Relaxed surfaces of In3Sc5Mg4S16 (R-3m)

Miller indices refer to the conventional cell with roughly a = 7.5 Å, c = 37.0 Å. A slab's termination, or an adsorbate's site, needn't be the most stable one. Unless it was free, the lattice is the bulk crystal's, which may come from another functional.

A (10-14) slab (6 In, 8 Mg, 32 S and 10 Sc atoms), relaxed in r2SCAN+rVV10 with the first 16 atoms held:
56
Lattice="7.564 0 0 0 15.0898 0 0 0 25.7763" pbc="T T F"
Mg 0 5.682 11.548
Mg 0 13.207 11.562
S 3.782 0.109 12.826
S 3.782 3.705 12.792
S 3.782 7.678 12.809
S 3.782 11.203 12.824
In 1.891 1.896 12.897
In 5.673 1.896 12.897
Sc 1.891 9.441 12.897
Sc 5.673 9.441 12.897
S 0 0.087 13.001
S 0 3.683 12.967
S 0 7.678 12.969
S 0 11.203 12.984
Mg 3.782 5.675 14.231
Mg 3.782 13.199 14.245
S 0 11.439 7.245
S 0 14.879 7.258
S 3.782 11.384 7.628
S 3.782 14.896 7.559
In 1.865 13.152 7.712
In 5.699 13.152 7.712
Mg 0 1.217 9.137
Mg 0 10.105 9.194
In 3.782 0.035 10.103
S 2.031 5.671 10.095
S 5.533 5.671 10.095
Sc 3.782 11.25 10.127
S 2.021 1.963 10.226
S 5.543 1.963 10.226
Sc 3.782 3.949 10.335
S 2.017 9.353 10.29
S 5.547 9.353 10.29
S 2.008 13.148 10.28
S 5.556 13.148 10.28
Sc 3.782 7.418 10.373
In 0 4.011 15.442
Sc 0 7.436 15.415
S 1.76 9.362 15.495
S 5.804 9.362 15.495
S 1.76 13.202 15.543
S 5.804 13.202 15.543
S 1.74 1.971 15.55
S 5.824 1.971 15.55
Sc 0 11.273 15.646
Sc 0 0.034 15.695
S 1.798 5.735 15.778
S 5.766 5.735 15.778
Mg 3.782 10.041 16.621
Mg 3.782 1.342 16.682
Sc 1.905 13.186 18.032
Sc 5.659 13.186 18.032
S 0 11.467 18.104
S 0 14.897 18.144
S 3.782 11.502 18.44
S 3.782 14.871 18.428

A (10-14) slab (6 In, 8 Mg, 32 S and 10 Sc atoms), relaxed in r2SCAN+rVV10 with the first 26 atoms held:
56
Lattice="7.564 0 0 0 15.0898 0 0 0 25.5978" pbc="T T F"
Sc 0 0.015 11.445
S 1.778 1.877 11.382
S 5.786 1.877 11.382
S 1.778 9.376 11.415
S 5.786 9.376 11.415
Sc 0 3.753 11.469
Sc 0 7.492 11.494
In 0 11.298 11.469
S 1.778 13.22 11.524
S 5.786 13.22 11.524
S 1.778 5.629 11.557
S 5.786 5.629 11.557
Mg 3.782 1.89 12.792
Mg 3.782 9.415 12.806
S 0 15.003 14.036
S 0 3.887 14.052
Sc 1.891 5.649 14.14
Sc 5.673 5.649 14.14
S 0 7.411 14.068
S 0 11.407 14.07
In 1.891 13.194 14.14
In 5.673 13.194 14.14
S 3.782 3.887 14.213
S 3.782 7.411 14.228
S 3.782 11.385 14.245
S 3.782 14.981 14.211
S 3.655 7.549 8.455
S 3.85 11.074 8.464
S 3.703 3.484 8.63
S 3.396 14.943 8.591
Mg 1.375 13.4 8.713
S 7.395 0.123 8.839
S 7.503 7.726 8.825
S 0.176 11.3 8.816
Sc 1.826 1.883 8.93
S 7.468 3.527 8.891
In 5.485 9.189 8.922
In 1.924 9.366 8.905
Sc 5.584 1.927 8.953
Mg 3.76 5.601 9.959
Mg 3.99 12.998 10.004
Mg 0.161 1.899 15.629
Mg 0.002 7.59 16.541
Mg 0.108 11.031 16.539
Sc 3.822 7.626 16.646
In 4.096 0.298 16.67
Sc 3.836 3.815 16.673
Sc 3.656 11.26 16.703
S 2.048 5.753 16.753
S 5.606 5.815 16.764
S 1.763 12.873 16.781
S 5.358 13.19 16.862
S 5.711 2.141 17.031
S 5.646 9.48 16.998
S 2.212 1.897 17.076
S 1.925 9.296 17.075

A (10-11) slab (6 In, 8 Mg, 32 S and 10 Sc atoms), relaxed in r2SCAN+rVV10 with the first 19 atoms held:
56
Lattice="7.564 0 0 -3.782 12.4974 0 0 0 27.7997" pbc="T T F"
Mg 3.782 3.427 11.945
S 0 1.108 12.224
S 3.782 1.013 12.373
S -1.778 7.335 12.427
S 1.778 7.335 12.427
Sc 0 9.046 13.165
S 0 4.693 13.938
S -1.778 10.783 13.9
S 1.778 10.783 13.9
S 3.782 4.624 14.083
Mg 0 2.274 14.367
In 3.782 0 14.771
Sc -1.891 6.249 14.771
Sc 1.891 6.249 14.771
Mg 3.782 10.224 15.174
S 0 7.873 15.458
S 2.004 1.714 15.641
S 5.56 1.714 15.641
S 3.782 7.804 15.603
S 2.163 9.886 7.104
S 3.746 3.728 7.383
S -0.06 3.611 7.703
Mg 3.611 1.559 8.285
Sc 1.899 5.031 8.506
Sc 5.572 5.08 8.512
In 3.424 11.327 8.467
S 3.703 6.757 8.947
S 1.605 0.394 9.011
Mg 1.012 8.915 8.964
S -0.004 6.708 9.124
S 5.633 0.671 9.242
Sc -0.057 2.329 9.834
S 1.751 3.925 10.718
S 5.788 4.019 10.735
S 3.759 10.285 10.746
S 0.04 10.249 10.812
Mg 3.819 7.802 11.109
Sc 0.006 5.714 11.603
In -1.905 11.916 11.576
In 1.882 11.931 11.637
Sc 3.704 3.357 16.479
S 5.535 5.102 17.085
S 1.996 5.189 17.144
S 0.083 11.476 17.226
S 3.824 11.469 17.251
Mg -0.007 4.024 17.832
Mg 0.253 9.034 17.754
In 5.703 0.691 17.936
Sc 3.829 6.917 17.924
In 1.954 0.498 18.524
S 3.8 2.214 18.753
S -1.793 8.17 18.77
S 2.267 8.461 19.037
S -0.065 2.017 19.07
Sc 4.259 10.022 19.229
S -2.069 11.571 20.513

A (10-17) slab (9 In, 12 Mg, 48 S and 15 Sc atoms), relaxed in r2SCAN+rVV10 with the first 36 atoms held:
84
Lattice="7.564 0 0 -3.782 19.6225 0 0 0 27.7731" pbc="T T F"
In 0 5.103 11.558
Sc -1.891 14.914 11.558
Sc 1.891 14.914 11.558
Mg 0 18.898 11.832
S 1.778 3.238 12.029
S 5.786 3.238 12.029
S 0 13.194 11.953
S 3.782 13.238 12.107
Sc 0 1.446 12.617
S 0 9.366 13.019
S 3.782 9.393 13.193
S -2.004 19.294 13.185
S 2.004 19.294 13.185
Mg 3.782 3.654 13.357
In 1.891 7.654 13.612
In 5.673 7.654 13.612
Sc 3.782 17.465 13.612
Mg 0 11.653 13.867
S 0 5.915 14.031
S -2.004 15.636 14.038
S 2.004 15.636 14.038
S 3.782 5.942 14.205
Sc 3.782 13.861 14.606
S 0 2.07 15.116
S -2.004 12.069 15.195
S 2.004 12.069 15.195
S 3.782 2.114 15.271
Mg 0 16.032 15.391
Sc 1.891 0.394 15.666
Sc 5.673 0.394 15.666
In 3.782 10.205 15.666
Mg 0 4.378 15.94
S 2.004 8.341 16.136
S 5.56 8.341 16.136
S 3.782 18.297 16.061
S 0 18.34 16.215
In -0.001 19.303 7.106
S -1.948 17.353 7.834
S 1.946 17.353 7.834
Mg 3.782 15.51 8.541
S 3.782 4.136 8.656
Sc 0 16.022 8.688
S 0 4.205 9.02
S -1.753 14.135 9.062
S 1.752 14.135 9.062
Mg 3.781 18.335 9.136
In 1.943 2.648 9.593
In 5.621 2.648 9.593
Sc 0 12.306 9.677
S 3.782 0.788 9.764
S -1.733 10.512 9.826
S 1.733 10.512 9.827
S 0 0.898 10.019
Mg 3.782 6.007 10.168
Sc 0 8.935 10.591
S 1.749 6.969 11.003
S 5.815 6.969 11.003
S 3.782 16.611 11.02
S 0 16.598 11.088
Mg 3.782 10.889 11.159
Sc 3.782 6.597 16.793
S 2.028 4.705 17.173
S 5.536 4.705 17.173
S 3.783 14.495 17.159
S 0.002 14.541 17.445
Mg 0 8.852 17.624
In -1.816 12.724 17.629
In 1.817 12.724 17.629
Sc 3.782 2.89 17.81
Mg 3.78 16.789 18.102
S 2.019 1.047 18.177
S 5.543 1.045 18.178
S 3.783 11.15 18.168
S 0 11.184 18.519
Sc -0.002 18.699 18.676
Mg -0.001 1.955 19.117
S 3.782 7.065 19.222
S 0 7.142 19.367
S -1.822 17.306 19.442
S 1.811 17.294 19.437
Sc 1.832 5.436 19.548
Sc 5.731 5.436 19.548
S 3.782 3.847 20.115
S 0 3.91 20.42

A (10-14) slab (12 In, 16 Mg, 64 S and 20 Sc atoms), relaxed in r2SCAN+rVV10:
112
Lattice="15.0898 0 0 0 15.128 0 0 0 25.7587" pbc="T T F"
S 5.582 2.08 7.316
S 5.582 5.484 7.316
S 13.186 2.093 7.388
S 13.186 5.471 7.388
S 9.409 2.045 7.597
S 9.409 5.519 7.597
S 1.851 2.059 7.706
In 7.469 3.782 7.742
S 1.851 5.505 7.706
Sc 3.722 3.782 7.805
Sc 11.34 3.782 7.817
Sc 15.047 3.782 7.827
Mg 5.618 0.607 9.137
Mg 5.618 6.957 9.137
Mg 13.191 0.622 9.2
Mg 13.191 6.942 9.2
S 7.632 11.346 9.815
S 11.157 11.346 9.822
S 0.152 11.346 9.978
S 3.587 11.346 9.988
In 9.386 1.843 10.102
In 9.386 5.721 10.102
Sc 1.87 1.834 10.158
Sc 1.87 5.73 10.158
S 0.109 3.782 10.322
S 3.634 3.782 10.304
S 7.604 3.782 10.326
S 11.235 3.782 10.318
S 0.133 7.661 10.284
S 3.607 7.663 10.285
S 7.623 7.668 10.283
S 11.136 7.657 10.26
S 0.133 15.031 10.284
S 3.607 15.029 10.285
S 7.623 15.024 10.283
S 11.136 15.035 10.26
Sc 1.868 9.615 10.426
In 9.39 9.652 10.418
In 9.39 13.04 10.418
Sc 1.868 13.077 10.426
Mg 5.655 11.346 11.29
Mg 13.156 11.346 11.272
Mg 5.621 3.782 11.718
Mg 13.202 3.782 11.733
S 1.883 1.701 12.803
S 9.372 1.703 12.797
S 1.883 5.863 12.803
S 9.372 5.861 12.797
S 13.214 9.401 12.822
S 13.214 13.291 12.822
Sc 0.014 7.6 12.873
Sc 3.753 7.599 12.879
Sc 7.492 7.6 12.886
In 11.298 7.592 12.879
S 1.872 9.4 12.9
S 5.635 9.4 12.859
S 9.382 9.401 12.937
S 1.872 13.292 12.9
S 5.635 13.292 12.859
S 9.382 13.291 12.937
Sc 0.014 15.092 12.873
Sc 3.753 15.093 12.879
Sc 7.492 15.092 12.886
In 11.298 15.1 12.879
S 5.624 1.701 12.956
S 13.224 1.703 12.962
S 5.624 5.863 12.956
S 13.224 5.861 12.962
Mg 1.886 3.782 14.041
Mg 9.394 3.782 14.026
Mg 1.851 11.346 14.468
Mg 9.44 11.346 14.487
Sc 5.638 9.615 15.333
In 13.207 9.652 15.34
In 13.207 13.04 15.34
Sc 5.638 13.077 15.333
S 7.398 3.782 15.436
S 11.361 3.782 15.44
S 14.992 3.782 15.433
S 3.872 3.782 15.455
S 3.9 7.663 15.474
S 7.374 7.661 15.475
S 11.46 7.657 15.498
S 14.973 7.668 15.476
S 3.9 15.029 15.474
S 7.374 15.031 15.475
S 11.46 15.035 15.498
S 14.973 15.024 15.476
Sc 5.637 1.834 15.601
Sc 5.637 5.73 15.601
In 13.211 1.843 15.657
In 13.211 5.721 15.657
S 3.919 11.346 15.77
S 7.355 11.346 15.78
S 11.44 11.346 15.937
S 14.965 11.346 15.944
Mg 1.889 0.607 16.622
Mg 9.405 0.622 16.559
Mg 9.405 6.942 16.559
Mg 1.889 6.957 16.622
Sc 7.55 3.782 17.931
Sc 11.257 3.782 17.942
In 0.038 3.782 18.017
Sc 3.784 3.782 17.954
S 5.655 2.059 18.052
S 5.655 5.505 18.052
S 13.187 2.045 18.161
S 13.187 5.519 18.161
S 1.925 2.08 18.443
S 9.41 2.093 18.371
S 1.925 5.484 18.443
S 9.41 5.471 18.371
